Relaxed point defects in ZrSnO4 (Cmmm)

Each is one defect in a periodic cell, named by the atoms that it adds and removes. Nearby atoms may have rearranged, and its site needn't be the most stable one. Unless it was free, the lattice is the bulk crystal's, which may come from another functional.

Bi in place of one Sn atom (BiO96Sn23Zr24, charge -1), relaxed in r2SCAN:
144
Lattice="-13.5973 0 0 -6.7987 -6.8655 9.6543 -6.7987 6.8655 9.6543" pbc="T T T"
O -12.436 0 1.61
Bi -10.199 -0.002 1.609
O -7.962 0.003 1.609
O -5.414 0 1.609
Sn -3.4 0 1.609
O -1.386 0 1.609
O -13.604 -2.11 3.229
O -6.793 -2.11 3.228
O -3.399 -1.324 3.232
Zr -13.639 0.001 3.23
Zr -6.76 0.001 3.23
O -3.399 1.325 3.233
O -13.605 2.11 3.228
O -6.793 2.111 3.228
O -10.197 -1.405 3.446
O -10.196 1.404 3.445
O -15.66 -3.427 4.821
O -4.737 -3.426 4.821
Sn -16.997 0 4.839
O -12.286 0.001 4.837
O -8.11 0 4.838
O -15.66 3.427 4.822
O -4.737 3.427 4.821
O -14.953 0 4.858
Sn -10.198 0.001 4.906
O -5.444 0.001 4.857
Zr -16.997 -3.421 6.436
Zr -10.198 -3.444 6.437
O -13.581 -2.109 6.435
O -6.814 -2.109 6.435
O -16.998 -1.321 6.443
Zr -13.592 0 6.44
Zr -6.803 0 6.44
O -16.997 1.321 6.443
O -13.582 2.109 6.435
O -6.815 2.109 6.435
Zr -16.997 3.421 6.436
Zr -10.198 3.445 6.437
O -10.199 -1.331 6.492
O -10.198 1.332 6.492
O -18.341 -3.382 8.024
O -15.653 -3.381 8.024
Sn -13.598 -3.427 8.044
Sn -6.799 -3.427 8.044
O -18.341 3.381 8.024
O -15.653 3.381 8.024
Sn -13.598 3.428 8.044
Sn -6.799 3.428 8.044
O -11.535 -3.439 8.051
O -8.861 -3.438 8.051
O -19.06 0 8.054
Sn -16.997 0 8.052
O -14.934 0 8.053
O -12.265 0.001 8.061
Sn -10.198 0 8.078
O -8.132 0 8.061
O -11.535 3.439 8.052
O -8.861 3.439 8.051
O -16.996 -5.461 9.427
O -16.996 5.46 9.425
O -10.198 -5.541 9.641
O -13.591 -4.755 9.644
O -6.806 -4.755 9.644
Zr -16.997 -3.439 9.638
Zr -16.997 3.438 9.638
O -13.591 4.756 9.644
O -6.806 4.756 9.644
O -10.198 5.541 9.641
Zr -10.198 -3.446 9.656
O -20.392 -2.111 9.664
O -13.601 -2.11 9.664
O -16.997 -1.321 9.659
O -10.198 -1.329 9.668
Zr -20.391 0 9.659
Zr -13.603 0 9.659
O -16.997 1.321 9.659
O -10.198 1.329 9.668
O -20.393 2.111 9.664
O -13.601 2.111 9.664
Zr -10.198 3.447 9.656
O -18.328 -3.481 11.264
O -15.665 -3.479 11.264
Sn -20.393 -3.445 11.264
Sn -13.601 -3.445 11.263
O -11.536 -3.444 11.264
O -8.86 -3.444 11.264
O -19.058 0 11.264
Sn -16.997 0 11.263
O -14.936 0 11.263
O -12.262 0 11.264
Sn -10.198 0 11.263
O -8.135 0 11.264
Sn -20.393 3.446 11.264
Sn -13.601 3.446 11.264
O -11.536 3.445 11.264
O -8.86 3.445 11.264
O -18.328 3.481 11.263
O -15.666 3.48 11.263
Zr -16.996 -3.438 12.889
Zr -10.198 -3.446 12.872
O -20.392 -2.111 12.863
O -13.601 -2.11 12.863
O -16.997 -1.321 12.868
O -10.198 -1.329 12.858
Zr -20.391 0 12.868
Zr -13.604 0 12.868
O -16.997 1.321 12.868
O -10.198 1.329 12.858
O -20.392 2.111 12.863
O -13.602 2.111 12.863
Zr -16.997 3.438 12.888
Zr -10.198 3.447 12.872
Sn -10.198 0 14.449
Sn -20.396 -3.427 14.483
O -18.341 -3.382 14.502
O -15.653 -3.38 14.503
Sn -13.598 -3.427 14.483
O -21.729 0 14.466
O -19.059 0.001 14.473
Sn -16.997 0 14.475
O -14.934 0 14.474
O -12.265 0 14.467
Sn -20.396 3.427 14.483
O -18.341 3.381 14.502
O -15.653 3.381 14.503
Sn -13.598 3.428 14.483
O -23.796 -1.331 16.034
O -23.796 1.332 16.034
O -20.411 -2.109 16.092
O -13.581 -2.109 16.093
O -16.998 -1.321 16.084
Zr -20.4 0 16.087
Zr -13.593 0 16.087
O -16.997 1.321 16.085
O -20.412 2.109 16.092
O -13.582 2.109 16.093
Sn -23.796 0 17.62
O -25.884 0.001 17.69
O -21.707 0 17.688
O -19.041 0.001 17.67
Sn -16.997 0 17.688
O -14.953 0 17.669
Zr -20.358 0 19.296
Zr -13.638 0 19.296

Bi in place of one Sn atom (BiO96Sn23Zr24, atomic moments summing to 0.9 μB), relaxed in r2SCAN:
144
Lattice="-13.5973 0 0 -6.7987 -6.8655 9.6543 -6.7987 6.8655 9.6543" pbc="T T T"
O -12.373 0 1.609
Bi -10.198 0 1.609
O -8.023 0 1.609
O -5.432 0 1.609
Sn -3.399 0 1.609
O -1.367 0 1.609
O -13.604 -2.109 3.224
O -6.792 -2.109 3.224
O -3.399 -1.323 3.227
Zr -13.64 0 3.237
Zr -6.756 0 3.237
O -3.399 1.323 3.227
O -13.604 2.109 3.224
O -6.792 2.109 3.224
O -10.198 -1.372 3.359
O -10.198 1.372 3.359
O -15.659 -3.43 4.824
O -4.737 -3.43 4.823
Sn -16.997 0 4.833
O -12.274 0 4.832
O -8.123 0 4.832
O -15.659 3.43 4.824
O -4.737 3.43 4.823
O -14.947 0 4.854
Sn -10.198 0 4.894
O -5.449 0 4.854
Zr -16.997 -3.426 6.431
Zr -10.198 -3.439 6.442
O -13.589 -2.109 6.436
O -6.807 -2.109 6.436
O -16.997 -1.323 6.439
Zr -13.589 0 6.446
Zr -6.807 0 6.446
O -16.997 1.323 6.439
O -13.589 2.109 6.436
O -6.807 2.109 6.436
Zr -16.997 3.426 6.431
Zr -10.198 3.439 6.442
O -10.198 -1.328 6.477
O -10.198 1.328 6.477
O -18.334 -3.408 8.036
O -15.659 -3.408 8.036
Sn -13.598 -3.429 8.044
O -11.535 -3.436 8.049
O -8.861 -3.436 8.049
Sn -6.798 -3.429 8.044
O -19.057 0 8.049
Sn -16.997 0 8.042
O -14.936 0 8.049
O -18.334 3.408 8.036
O -15.659 3.408 8.036
Sn -13.598 3.429 8.044
O -11.535 3.436 8.049
O -8.861 3.436 8.049
Sn -6.798 3.429 8.044
O -12.262 0 8.059
Sn -10.198 0 8.073
O -8.134 0 8.059
O -16.996 -5.494 9.514
O -16.997 5.494 9.513
O -10.198 -5.543 9.646
O -13.591 -4.756 9.648
O -6.805 -4.757 9.648
Zr -16.997 -3.409 9.646
Zr -16.997 3.409 9.646
O -13.59 4.756 9.648
O -6.805 4.756 9.648
O -10.198 5.543 9.646
Zr -10.198 -3.439 9.655
O -20.388 -2.11 9.66
O -13.604 -2.11 9.66
O -16.997 -1.316 9.655
O -10.198 -1.327 9.666
Zr -20.391 0 9.658
Zr -13.603 0 9.658
O -16.997 1.316 9.655
O -10.198 1.327 9.666
O -20.389 2.11 9.66
O -13.605 2.11 9.66
Zr -10.198 3.439 9.655
O -18.329 -3.464 11.263
O -15.665 -3.464 11.264
Sn -20.395 -3.44 11.263
Sn -13.599 -3.44 11.263
O -11.535 -3.439 11.263
O -8.861 -3.439 11.264
O -19.053 0 11.263
Sn -16.997 0 11.263
O -14.94 0 11.263
O -12.264 0 11.263
Sn -10.198 0 11.263
O -8.132 0 11.263
Sn -20.395 3.44 11.264
Sn -13.599 3.44 11.263
O -11.535 3.439 11.263
O -8.861 3.439 11.264
O -18.329 3.464 11.263
O -15.665 3.464 11.264
Zr -16.997 -3.409 12.881
Zr -10.198 -3.439 12.872
O -20.388 -2.111 12.867
O -13.605 -2.11 12.867
O -16.997 -1.317 12.871
O -10.198 -1.327 12.861
Zr -20.39 0 12.869
Zr -13.603 0 12.868
O -16.997 1.316 12.872
O -10.198 1.327 12.861
O -20.389 2.11 12.867
O -13.605 2.11 12.867
Zr -16.997 3.409 12.881
Zr -10.198 3.439 12.871
Sn -20.395 -3.429 14.483
O -18.334 -3.408 14.491
O -15.659 -3.408 14.491
Sn -13.598 -3.429 14.483
O -21.731 0 14.468
O -19.057 0 14.478
Sn -16.997 0 14.485
O -14.936 0 14.478
O -12.262 0 14.468
Sn -10.198 0 14.453
Sn -20.395 3.429 14.483
O -18.334 3.408 14.491
O -15.659 3.408 14.491
Sn -13.598 3.429 14.483
O -23.796 -1.328 16.049
O -23.795 1.328 16.049
O -20.404 -2.109 16.091
O -13.589 -2.109 16.091
O -16.997 -1.323 16.088
Zr -20.405 0 16.081
Zr -13.589 0 16.081
O -16.997 1.323 16.088
O -20.404 2.109 16.091
O -13.589 2.109 16.091
Sn -23.795 0 17.632
O -25.871 0 17.694
O -21.72 0 17.694
O -19.046 0 17.673
Sn -16.997 0 17.694
O -14.947 0 17.673
Zr -20.354 0 19.29
Zr -13.64 0 19.29

La in place of one Zr atom (LaO48Sn12Zr11, charge +1), loosely relaxed in r2SCAN:
72
Lattice="6.7987 -6.8655 0 6.7987 6.8655 0 6.7987 0 9.6543" pbc="T T T"
Zr 3.452 -3.43 0.007
O 6.8 -2.337 0.003
O 3.323 -1.306 0.029
Zr 3.444 3.46 0.011
O 6.967 4.542 0.017
O 7.497 -5.207 0.701
O 8.02 -6.331 1.53
O 8.077 -0.084 1.549
O 4.829 -3.506 1.605
O 8.944 -3.25 1.634
O 5.435 -0.071 1.614
Sn 3.408 0.079 1.574
Sn 6.861 3.303 1.59
O 8.932 3.315 1.589
O 4.791 3.421 1.601
Sn 6.894 -3.455 1.749
Sn 10.085 0.03 1.653
O 12.073 0.085 1.962
O 13.688 -2.091 3.114
O 10.021 5.584 3.116
O 10.18 -5.511 3.193
Zr 10.256 -3.382 3.231
Zr 6.771 -0.017 3.225
O 6.818 2.084 3.211
Zr 10.231 3.433 3.214
O 6.811 -2.101 3.263
O 10.137 -1.306 3.259
Zr 13.535 0.032 3.296
O 10.068 1.362 3.264
O 13.632 2.132 3.364
O 5.413 -0.028 4.749
Sn 6.856 3.471 4.743
O 8.905 -3.398 4.829
O 11.596 -3.404 4.826
O 8.117 -0.004 4.771
Sn 10.167 0.014 4.841
Sn 16.955 0.001 4.789
O 8.902 3.462 4.808
O 11.56 3.485 4.83
Sn 6.839 -3.382 4.894
O 12.226 0.02 4.858
O 14.889 -0.003 4.858
O 13.61 -2.052 6.327
O 10.027 -5.515 6.359
Zr 10.225 -3.438 6.418
O 10.171 -1.328 6.442
Zr 6.838 0.034 6.392
Zr 13.559 0.04 6.443
O 10.196 1.34 6.437
O 6.879 2.168 6.369
Zr 10.239 3.451 6.428
O 10.082 5.533 6.388
O 6.852 -2.111 6.497
O 13.604 2.104 6.452
O 12.058 -6.741 7.612
Sn 13.649 -3.313 7.873
O 12.202 -0.106 8.035
O 8.078 0.047 7.975
Sn 10.101 0.005 8.039
Sn 16.875 0.033 7.965
O 11.569 3.471 8.045
O 11.631 -3.519 8.052
O 15.662 -3.43 8.07
O 14.865 -0.103 8.083
Sn 13.656 3.348 8.055
O 15.736 3.359 8.054
O 17.195 -1.265 9.627
La 19.837 -0.222 9.586
Zr 13.492 -0.102 9.646
O 17.081 1.299 9.635
O 10.266 1.354 9.625
O 13.586 1.962 9.632

La in place of one Zr atom (LaO96Sn24Zr23, charge -1), relaxed in r2SCAN:
144
Lattice="-13.5973 0 0 -6.7987 -6.8655 9.6543 -6.7987 6.8655 9.6543" pbc="T T T"
Zr -6.871 0 0.001
La -0.262 0.002 0.002
Sn -10.226 0 1.623
O -8.159 0.001 1.627
O -5.497 0 1.581
Sn -3.465 0 1.65
O -12.227 -0.001 1.768
O -1.478 0 1.959
O -13.577 -2.13 3.229
O -6.797 -2.108 3.219
O -10.165 -1.33 3.241
Zr -6.804 0 3.231
O -10.165 1.331 3.24
O -13.576 2.13 3.229
O -6.798 2.108 3.219
O -3.508 -1.339 3.255
Zr -13.564 0 3.27
O -3.509 1.339 3.255
O -15.657 -3.416 4.817
Sn -13.595 -3.425 4.831
O -11.532 -3.417 4.821
Sn -17.001 0 4.839
Sn -10.192 0 4.838
O -8.133 0.001 4.828
O -5.476 0 4.835
O -15.657 3.415 4.818
Sn -13.595 3.426 4.831
O -11.532 3.418 4.82
O -14.949 0.001 4.896
O -12.243 0 4.903
Zr -16.984 -3.436 6.435
Zr -10.208 -3.436 6.434
O -6.798 -2.097 6.421
O -17.005 -1.325 6.444
O -10.192 -1.326 6.445
Zr -6.798 0.001 6.439
O -17.006 1.325 6.444
O -10.193 1.327 6.445
O -6.796 2.098 6.422
Zr -16.985 3.436 6.434
Zr -10.209 3.437 6.434
O -13.591 -2.115 6.453
Zr -13.608 0 6.455
O -13.59 2.115 6.452
O -18.316 -3.403 8.032
O -8.858 -3.427 8.028
Sn -6.785 -3.39 8.033
O -19.063 -0.001 8.041
Sn -17.004 0 8.049
Sn -10.196 0 8.047
O -8.14 0.001 8.037
O -18.316 3.406 8.033
O -8.858 3.425 8.027
Sn -6.785 3.392 8.033
O -11.529 -3.452 8.067
O -15.655 -3.438 8.053
Sn -13.594 -3.438 8.051
O -14.941 0 8.064
O -12.255 0 8.063
O -15.655 3.437 8.052
Sn -13.594 3.438 8.051
O -11.529 3.452 8.067
O -10.092 -5.566 9.655
O -17.007 -5.543 9.655
O -13.613 -4.763 9.655
O -20.354 -4.6 9.654
Zr -17.006 -3.437 9.655
Zr -10.163 -3.436 9.655
O -13.591 -2.112 9.655
O -6.804 -2.062 9.655
O -17.003 -1.323 9.655
O -10.185 -1.328 9.655
Zr -13.595 0 9.655
Zr -6.808 0.001 9.655
O -17.003 1.324 9.655
O -10.185 1.329 9.655
O -13.592 2.112 9.655
O -6.801 2.063 9.655
Zr -17.004 3.437 9.655
Zr -10.162 3.436 9.655
O -20.363 4.602 9.655
O -13.614 4.763 9.655
O -17.004 5.543 9.655
O -10.093 5.565 9.655
O -11.529 -3.452 11.243
O -14.941 0 11.246
O -12.255 0 11.247
O -11.529 3.452 11.242
Sn -20.382 -3.391 11.276
O -18.316 -3.402 11.277
O -15.655 -3.437 11.257
Sn -13.594 -3.438 11.259
O -8.858 -3.427 11.281
O -19.063 -0.001 11.269
Sn -17.004 0 11.261
Sn -10.196 0 11.262
O -8.14 0.001 11.272
Sn -20.382 3.392 11.276
O -18.316 3.406 11.276
O -15.655 3.437 11.258
Sn -13.594 3.438 11.259
O -8.858 3.425 11.282
Zr -16.984 -3.436 12.875
Zr -10.208 -3.436 12.875
O -20.395 -2.097 12.888
O -13.59 -2.115 12.857
O -17.006 -1.325 12.866
O -10.192 -1.327 12.864
Zr -20.396 0.001 12.87
Zr -13.608 0 12.855
O -17.006 1.326 12.865
O -10.193 1.327 12.864
O -20.394 2.098 12.887
O -13.59 2.115 12.857
Zr -16.985 3.436 12.875
Zr -10.209 3.437 12.875
O -14.95 0.001 14.413
O -12.243 0 14.407
O -15.657 -3.416 14.492
Sn -13.595 -3.425 14.479
O -11.532 -3.417 14.489
O -21.731 0.001 14.481
O -19.073 0 14.474
Sn -17.001 0 14.47
Sn -10.192 0 14.471
O -15.657 3.415 14.492
Sn -13.595 3.426 14.479
O -11.532 3.418 14.489
Zr -13.564 0 16.038
O -20.395 -2.108 16.091
O -13.577 -2.13 16.08
O -23.762 -1.33 16.069
O -17.106 -1.338 16.054
Zr -20.401 0 16.079
O -23.763 1.331 16.07
O -17.106 1.339 16.055
O -20.395 2.109 16.09
O -13.576 2.13 16.081
O -15.074 0 17.35
O -25.826 -0.001 17.542
Sn -23.824 0 17.687
O -21.756 0.001 17.682
O -19.094 0 17.728
Sn -17.062 0 17.66

Y in place of one Zr atom (O96Sn24YZr23, charge -1), loosely relaxed in r2SCAN:
144
Lattice="-13.5973 0 0 -6.7987 -6.8655 9.6543 -6.7987 6.8655 9.6543" pbc="T T T"
Zr -6.799 0 0
Y -0.002 0 0
Sn -10.192 0 1.622
O -8.13 0 1.608
O -5.467 0 1.608
Sn -3.406 0 1.622
O -12.208 0 1.737
O -1.39 -0.001 1.74
O -13.596 -2.126 3.224
O -6.798 -2.109 3.218
O -10.155 -1.33 3.237
O -3.444 -1.331 3.237
Zr -13.597 0 3.221
Zr -6.799 0 3.223
O -10.154 1.33 3.237
O -3.444 1.33 3.237
O -13.597 2.126 3.224
O -6.799 2.108 3.218
O -15.66 -3.427 4.822
Sn -13.597 -3.431 4.827
O -11.534 -3.428 4.822
Sn -16.999 0 4.835
Sn -10.196 0 4.835
O -8.13 0 4.831
O -5.467 0 4.831
O -15.66 3.427 4.822
Sn -13.597 3.43 4.827
O -11.534 3.427 4.822
O -14.943 0 4.865
O -12.251 0 4.865
Zr -16.99 -3.436 6.435
Zr -10.204 -3.436 6.435
O -13.597 -2.112 6.442
O -6.798 -2.102 6.431
O -17 -1.325 6.442
O -10.195 -1.326 6.442
Zr -13.597 0 6.442
Zr -6.798 0 6.438
O -16.999 1.325 6.442
O -10.195 1.325 6.442
O -13.597 2.112 6.442
O -6.799 2.102 6.431
Zr -16.99 3.436 6.435
Zr -10.204 3.436 6.435
O -18.324 -3.419 8.037
O -15.657 -3.435 8.05
Sn -13.597 -3.433 8.046
O -8.87 -3.419 8.037
Sn -6.798 -3.414 8.045
O -19.057 0 8.041
Sn -16.997 0 8.047
Sn -10.197 0 8.047
O -8.137 0 8.041
O -18.324 3.419 8.037
O -15.658 3.434 8.05
Sn -13.597 3.432 8.046
O -11.537 3.435 8.05
O -8.87 3.419 8.037
Sn -6.798 3.414 8.045
O -11.537 -3.435 8.05
O -14.936 0 8.054
O -12.258 0 8.054
O -17 -5.544 9.654
O -10.191 -5.544 9.654
O -13.598 -4.758 9.654
O -6.799 -4.666 9.654
Zr -17.004 -3.439 9.654
Zr -10.189 -3.439 9.654
O -13.597 -2.11 9.654
O -6.798 -2.075 9.654
O -16.997 -1.325 9.654
O -10.197 -1.325 9.654
Zr -13.597 0 9.654
Zr -6.799 0 9.654
O -16.997 1.324 9.654
O -10.196 1.324 9.654
O -13.597 2.11 9.654
O -6.799 2.075 9.654
Zr -17.004 3.438 9.654
Zr -10.19 3.438 9.654
O -6.798 4.666 9.654
O -13.597 4.758 9.654
O -17.001 5.544 9.654
O -10.193 5.544 9.654
Sn -20.396 -3.415 11.263
O -18.324 -3.419 11.271
O -15.658 -3.435 11.259
Sn -13.597 -3.433 11.263
O -11.537 -3.435 11.258
O -8.87 -3.419 11.271
O -19.057 0 11.267
Sn -16.997 0 11.261
O -14.936 0 11.254
O -12.258 0 11.255
Sn -10.197 0 11.261
O -8.137 0 11.267
Sn -20.396 3.414 11.263
O -18.324 3.419 11.271
O -15.658 3.434 11.259
Sn -13.597 3.432 11.263
O -11.537 3.435 11.258
O -8.87 3.419 11.271
Zr -16.99 -3.436 12.873
Zr -10.204 -3.436 12.873
O -20.395 -2.102 12.877
O -13.597 -2.112 12.866
O -17 -1.325 12.866
O -10.195 -1.326 12.867
Zr -20.396 0 12.87
Zr -13.597 0 12.867
O -16.999 1.325 12.867
O -10.195 1.325 12.867
O -20.396 2.102 12.877
O -13.597 2.112 12.866
Zr -16.99 3.436 12.873
Zr -10.204 3.436 12.873
O -14.943 0 14.444
O -12.251 0 14.444
O -15.66 -3.428 14.486
Sn -13.597 -3.431 14.481
O -11.535 -3.428 14.486
O -21.728 0 14.478
O -19.064 0 14.478
Sn -16.999 0 14.473
Sn -10.196 0 14.473
O -15.66 3.427 14.486
Sn -13.597 3.431 14.481
O -11.534 3.427 14.486
O -20.396 -2.109 16.09
O -13.596 -2.126 16.084
O -23.752 -1.33 16.071
O -17.042 -1.331 16.071
Zr -20.396 0 16.085
Zr -13.596 0 16.088
O -23.751 1.33 16.072
O -17.041 1.33 16.072
O -20.396 2.108 16.09
O -13.597 2.126 16.084
O -25.805 0 17.571
O -14.988 -0.001 17.569
Sn -23.79 0 17.687
O -21.728 0 17.7
O -19.064 0 17.701
Sn -17.003 0 17.686

Y in place of one Zr atom (O96Sn24YZr23, charge +1), relaxed in r2SCAN:
144
Lattice="-13.5973 0 0 -6.7987 -6.8655 9.6543 -6.7987 6.8655 9.6543" pbc="T T T"
O -12.396 0.505 1.512
O -8.147 0.014 1.618
O -5.498 -0.004 1.571
Sn -3.469 -0.012 1.628
Sn -10.173 0.087 1.584
O -1.457 -0.015 1.803
O -10.363 -1.267 3.139
O -13.551 -2.106 3.174
O -6.798 -2.096 3.183
O -3.485 -1.341 3.242
Zr -6.798 0.015 3.212
O -3.472 1.316 3.247
O -10.213 1.354 3.213
O -6.793 2.119 3.214
Zr -13.708 0.001 3.296
O -13.611 2.1 3.356
O -15.656 -3.412 4.813
Sn -13.593 -3.409 4.823
O -11.535 -3.406 4.826
O -8.871 -3.413 4.798
Sn -10.239 0.011 4.814
O -8.174 -0.006 4.788
O -5.502 0.008 4.832
Sn -3.449 -0.014 4.842
O -15.655 3.431 4.847
O -11.518 3.432 4.827
O -14.974 -0.012 4.867
O -12.293 0 4.853
Sn -13.584 3.442 4.901
O -8.838 3.45 4.858
O -6.815 -2.067 6.316
Zr -16.974 -3.447 6.425
Zr -10.204 -3.438 6.42
O -13.593 -2.103 6.442
O -17.025 -1.336 6.442
O -10.203 -1.329 6.424
Zr -6.845 0.033 6.414
O -17.026 1.319 6.439
O -10.198 1.318 6.439
O -6.8 2.098 6.411
Zr -16.999 3.437 6.437
Zr -10.205 3.441 6.443
Zr -13.595 0.005 6.476
O -13.596 2.111 6.484
Sn -6.774 -3.314 7.873
O -18.359 -3.474 8.046
O -8.795 -3.516 8.044
O -15.669 -3.41 8.05
Sn -13.59 -3.423 8.046
O -19.093 -0.08 8.029
O -8.143 -0.088 8.048
Sn -17.017 0.003 8.04
Sn -10.206 -0.013 8.041
O -18.337 3.394 8.039
O -8.849 3.407 8.039
Sn -6.79 3.357 8.035
O -11.505 -3.436 8.053
O -14.95 -0.002 8.053
O -12.264 -0.009 8.059
Sn -13.603 3.446 8.068
O -15.674 3.458 8.059
O -11.53 3.45 8.066
O -10.162 -5.566 9.647
O -16.958 -5.508 9.631
O -13.594 -4.75 9.644
O -17.012 -1.31 9.647
O -10.179 -1.349 9.647
O -17.027 1.332 9.645
O -10.185 1.309 9.648
O -6.812 1.983 9.641
O -10.067 5.556 9.634
Y -7.166 6.639 9.578
Zr -10.171 -3.451 9.659
Zr -16.993 -3.402 9.671
O -20.384 -2.343 9.663
O -13.583 -2.108 9.651
Zr -6.805 -0.079 9.655
Zr -13.611 0.001 9.663
O -13.607 2.113 9.653
Zr -17.019 3.445 9.653
Zr -10.179 3.418 9.653
O -20.36 4.573 9.674
O -13.617 4.775 9.652
O -17.108 5.58 9.693
O -19.756 -5.239 10.347
O -14.955 0.006 11.245
O -12.266 -0.008 11.248
Sn -13.605 3.447 11.238
O -11.533 3.451 11.238
O -8.791 -3.54 11.253
O -15.642 -3.434 11.252
Sn -13.572 -3.431 11.254
O -11.497 -3.447 11.254
O -18.283 -3.31 11.323
O -19.078 -0.063 11.261
O -8.136 -0.069 11.255
Sn -17.014 0.018 11.257
Sn -10.206 -0.018 11.256
Sn -20.401 3.322 11.271
O -18.346 3.363 11.261
O -8.859 3.4 11.277
O -15.677 3.469 11.257
Sn -20.329 -3.467 11.41
O -13.601 2.112 12.824
Zr -10.167 -3.455 12.881
Zr -16.942 -3.39 12.896
O -20.404 -2.114 12.936
O -13.597 -2.108 12.853
O -16.983 -1.297 12.87
O -10.184 -1.347 12.858
Zr -20.407 -0.018 12.884
Zr -13.624 -0.003 12.855
O -17.031 1.346 12.86
O -10.195 1.31 12.859
O -20.403 2.085 12.903
Zr -17.018 3.448 12.854
Zr -10.221 3.423 12.866
O -14.95 0.02 14.442
O -12.264 0 14.424
Sn -13.6 3.426 14.406
Sn -13.579 -3.406 14.473
O -11.522 -3.429 14.467
O -21.752 -0.012 14.48
O -19.088 -0.007 14.482
Sn -17.01 0.014 14.471
Sn -10.212 -0.015 14.467
O -11.535 3.418 14.482
O -17.103 1.345 16.05
O -13.576 2.143 16.039
O -20.399 -2.094 16.125
O -13.577 -2.123 16.104
O -23.833 -1.327 16.086
O -17.067 -1.328 16.063
Zr -20.436 0.018 16.085
Zr -13.565 0 16.061
O -23.806 1.322 16.071
O -20.408 2.124 16.089
O -15.061 0.078 17.442
O -25.917 0.018 17.664
Sn -23.881 0.008 17.691
O -21.791 -0.007 17.689
O -19.106 0.003 17.71
Sn -17.073 0.009 17.656
Zr -20.463 0.014 19.287

Sr in place of one Sn atom (O48Sn11SrZr12, charge -2), loosely relaxed in r2SCAN:
72
Lattice="6.7987 -6.8655 0 6.7987 6.8655 0 6.7987 0 9.6543" pbc="T T T"
O 8.861 -3.474 1.608
O 4.735 -3.388 1.609
Sn 6.798 -3.431 1.608
Sr 3.401 -0.013 1.608
O 5.689 0.006 1.608
O 8.199 -0.002 1.608
Sn 10.198 -0.005 1.607
O 12.198 -0.004 1.608
O 14.707 0.009 1.608
O 4.737 3.391 1.607
Sn 6.799 3.433 1.607
O 8.863 3.477 1.608
Zr 10.199 -3.464 3.236
O 6.813 -2.116 3.22
O 13.585 -2.116 3.22
O 10.198 -1.329 3.22
Zr 6.832 0.001 3.217
Zr 13.564 0.001 3.218
O 10.198 1.323 3.218
O 6.815 2.118 3.22
O 13.581 2.118 3.22
Zr 10.198 3.456 3.237
O 10.199 -5.42 3.508
O 10.196 5.411 3.517
Sn 13.598 -3.432 4.832
O 5.493 -0.001 4.83
Sn 10.198 -0.002 4.803
O 14.903 0.001 4.83
Sn 13.598 3.433 4.832
O 8.845 -3.374 4.852
O 11.552 -3.373 4.852
O 8.156 0 4.851
O 12.24 0 4.852
Sn 16.997 -0.001 4.894
O 8.845 3.368 4.855
O 11.552 3.369 4.854
Zr 10.199 -3.433 6.435
O 6.8 -2.109 6.435
O 13.597 -2.108 6.435
O 10.198 -1.329 6.393
Zr 6.798 0.001 6.435
Zr 13.598 0.001 6.435
O 10.198 1.326 6.394
O 6.799 2.108 6.435
O 13.598 2.108 6.435
Zr 10.199 3.432 6.436
O 10.198 -5.538 6.476
O 10.199 5.537 6.477
O 11.552 -3.498 8.016
Sn 13.598 -3.432 8.038
O 15.643 -3.373 8.017
O 8.104 -0.001 8.039
Sn 10.198 -0.001 7.977
O 12.292 0.002 8.039
O 14.955 0 8.018
O 19.039 0.001 8.018
Sn 13.598 3.433 8.039
O 15.644 3.369 8.017
O 11.553 3.492 8.018
Sn 16.997 -0.001 8.066
O 10.2 -1.453 9.354
O 10.196 1.446 9.361
O 13.581 -4.748 9.65
Zr 10.199 -3.408 9.632
O 13.611 -2.116 9.649
O 16.997 -1.328 9.649
O 13.615 2.117 9.65
Zr 10.198 3.402 9.635
O 13.585 4.75 9.649
Zr 13.631 0.001 9.652
Zr 20.362 0.001 9.652
O 16.998 1.324 9.651

Sr in place of one Sn atom (O48Sn11SrZr12), loosely relaxed in r2SCAN:
72
Lattice="6.7987 -6.8655 0 6.7987 6.8655 0 6.7987 0 9.6543" pbc="T T T"
O 6.822 -4.819 0.009
O 6.88 -2.156 0.01
O 10.276 -1.279 0.048
Zr 6.895 -0.048 0.047
O 10.278 1.335 0.014
Zr 10.133 3.364 0.022
O 1.801 -0.73 0.702
Sn 6.786 -3.468 1.605
O 8.863 -3.518 1.607
O 4.719 -3.364 1.585
O 5.71 -0.161 1.609
O 8.271 0.028 1.625
O 12.433 0.014 1.611
Sn 10.312 0.053 1.638
Sn 6.745 3.384 1.599
O 8.819 3.404 1.609
Sr 3.539 0.457 1.725
O 4.677 3.261 1.657
O 6.867 -2.162 3.217
O 13.599 -2.107 3.183
O 10.29 -1.268 3.22
Zr 6.877 -0.039 3.204
O 10.304 1.364 3.222
O 13.655 2.046 3.212
O 6.778 2.09 3.223
Zr 10.173 3.574 3.224
Zr 10.13 -3.371 3.28
Zr 13.462 -0.041 3.408
O 10.095 5.541 3.424
O 10.042 -5.297 3.703
Sn 13.58 -3.448 4.829
O 5.467 -0.007 4.754
O 8.157 -0.002 4.847
Sn 10.172 0.042 4.813
O 8.829 3.389 4.832
O 11.543 3.439 4.805
Sn 13.593 3.42 4.842
O 8.833 -3.255 4.94
O 11.54 -3.308 4.859
O 12.238 -0.018 4.903
O 14.869 -0.035 4.89
Sn 16.975 0.017 4.931
O 6.747 -2.12 6.442
O 13.589 -2.12 6.444
O 10.224 -1.283 6.437
Zr 6.744 -0.021 6.373
O 10.235 1.367 6.362
O 6.713 2.107 6.447
O 13.578 2.074 6.434
Zr 10.193 3.457 6.418
O 10.25 -5.51 6.546
Zr 10.223 -3.399 6.46
Zr 13.596 -0.038 6.549
O 10.218 5.562 6.486
O 8.104 0.032 7.904
O 15.642 -3.338 8.002
O 14.984 -0.011 8.044
O 19.071 -0.038 8.023
Sn 10.167 0.079 7.957
Sn 13.562 3.396 8.032
O 11.519 3.477 7.989
Sn 13.595 -3.451 8.056
O 11.516 -3.306 8.14
O 12.247 -0.086 8.128
Sn 17.021 -0.007 8.082
O 15.629 3.415 8.055
O 10.17 1.507 9.309
Zr 6.804 -0.084 9.537
Zr 16.996 -3.4 9.618
O 9.76 -1.268 9.642
O 13.597 2.062 9.644
O 13.377 4.677 9.638
